Relaxed crystal structures

RbRu2GeAs (I4mm), relaxed in r2SCAN:
{"group": "I4mm", "cell": {"a": 4.272, "c": 12.696}, "sites": [["Rb", "2a", 0, 0, 0], ["Ru", "4b", 0, 0.5, 0.2486], ["Ge", "2a", 0, 0, 0.3331], ["As", "2a", 0, 0, 0.6631]]}

RbPt2In2 (I4/mmm), no spin, relaxed in r2SCAN:
{"group": "I4/mmm", "cell": {"a": 4.681, "c": 11.132}, "sites": [["Rb", "2a", 0, 0, 0], ["In", "4d", 0, 0.5, 0.25], ["Pt", "4e", 0, 0, 0.3801]]}

RbPt2HgTl (I-4m2), relaxed in r2SCAN:
{"group": "I-4m2", "cell": {"a": 4.799, "c": 10.966}, "sites": [["Rb", "2a", 0, 0, 0], ["Hg", "2c", 0, 0.5, 0.25], ["Tl", "2d", 0, 0.5, 0.75], ["Pt", "4e", 0, 0, 0.3829]]}

Rb2Pt4AgTl3 (P-4m2), relaxed in r2SCAN:
{"group": "P-4m2", "cell": {"a": 4.753, "c": 11.135}, "sites": [["Ag", "1a", 0, 0, 0], ["Tl", "1b", 0.5, 0.5, 0], ["Tl", "1c", 0.5, 0.5, 0.5], ["Tl", "1d", 0, 0, 0.5], ["Rb", "2g", 0, 0.5, 0.7572], ["Pt", "2g", 0, 0.5, 0.1329], ["Pt", "2g", 0, 0.5, 0.3633]]}

RbPt2CdIn (I-4m2), relaxed in r2SCAN:
{"group": "I-4m2", "cell": {"a": 4.641, "c": 11.214}, "sites": [["Rb", "2a", 0, 0, 0], ["Cd", "2c", 0, 0.5, 0.25], ["In", "2d", 0, 0.5, 0.75], ["Pt", "4e", 0, 0, 0.3834]]}

RbPd2HgTl (I-4m2), relaxed in r2SCAN:
{"group": "I-4m2", "cell": {"a": 4.903, "c": 10.7}, "sites": [["Rb", "2a", 0, 0, 0], ["Hg", "2c", 0, 0.5, 0.25], ["Tl", "2d", 0, 0.5, 0.75], ["Pd", "4e", 0, 0, 0.374]]}

Rb2MoRu3As4 (C222), relaxed in r2SCAN:
{"group": "C222", "cell": {"a": 5.611, "b": 14.698, "c": 5.593}, "sites": [["Mo", "2a", 0, 0, 0], ["Ru", "2b", 0, 0.5, 0], ["Ru", "2c", 0.5, 0, 0.5], ["Ru", "2d", 0, 0, 0.5], ["Rb", "4k", 0.25, 0.25, 0.753], ["As", "8l", 0.258, 0.1005, 0.2581]]}

RbPt2HgTl (Pmmm), relaxed in r2SCAN:
{"group": "Pmmm", "cell": {"a": 4.876, "b": 4.744, "c": 5.53}, "sites": [["Rb", "1a", 0, 0, 0], ["Hg", "1g", 0, 0.5, 0.5], ["Tl", "1d", 0.5, 0, 0.5], ["Pt", "2t", 0.5, 0.5, 0.2354]]}

Rb3Pt4Tl3 (Cmmm), relaxed in r2SCAN:
{"group": "Cmmm", "cell": {"a": 6.324, "b": 12.934, "c": 7.254}, "sites": [["Rb", "2a", 0, 0, 0], ["Rb", "4j", 0, 0.1783, 0.5], ["Tl", "2c", 0.5, 0, 0.5], ["Tl", "4e", 0.25, 0.25, 0], ["Pt", "8n", 0, 0.3951, 0.1828]]}

Rb3Pt4In3 (Cmmm), relaxed in r2SCAN:
{"group": "Cmmm", "cell": {"a": 6.236, "b": 12.667, "c": 7.184}, "sites": [["Rb", "2a", 0, 0, 0], ["Rb", "4j", 0, 0.1764, 0.5], ["In", "2c", 0.5, 0, 0.5], ["In", "4e", 0.25, 0.25, 0], ["Pt", "8n", 0, 0.3923, 0.1853]]}

Rb3Pt4Tl2In (Cmmm), relaxed in r2SCAN:
{"group": "Cmmm", "cell": {"a": 6.324, "b": 12.915, "c": 7.169}, "sites": [["Rb", "2a", 0, 0, 0], ["Rb", "4j", 0, 0.1782, 0.5], ["In", "2c", 0.5, 0, 0.5], ["Tl", "4e", 0.25, 0.25, 0], ["Pt", "8n", 0, 0.3952, 0.1863]]}

RbK2Pt4Tl3 (Cmmm), relaxed in r2SCAN:
{"group": "Cmmm", "cell": {"a": 6.284, "b": 12.898, "c": 7.212}, "sites": [["Rb", "2a", 0, 0, 0], ["K", "4j", 0, 0.1841, 0.5], ["Tl", "2c", 0.5, 0, 0.5], ["Tl", "4e", 0.25, 0.25, 0], ["Pt", "8n", 0, 0.3943, 0.1839]]}
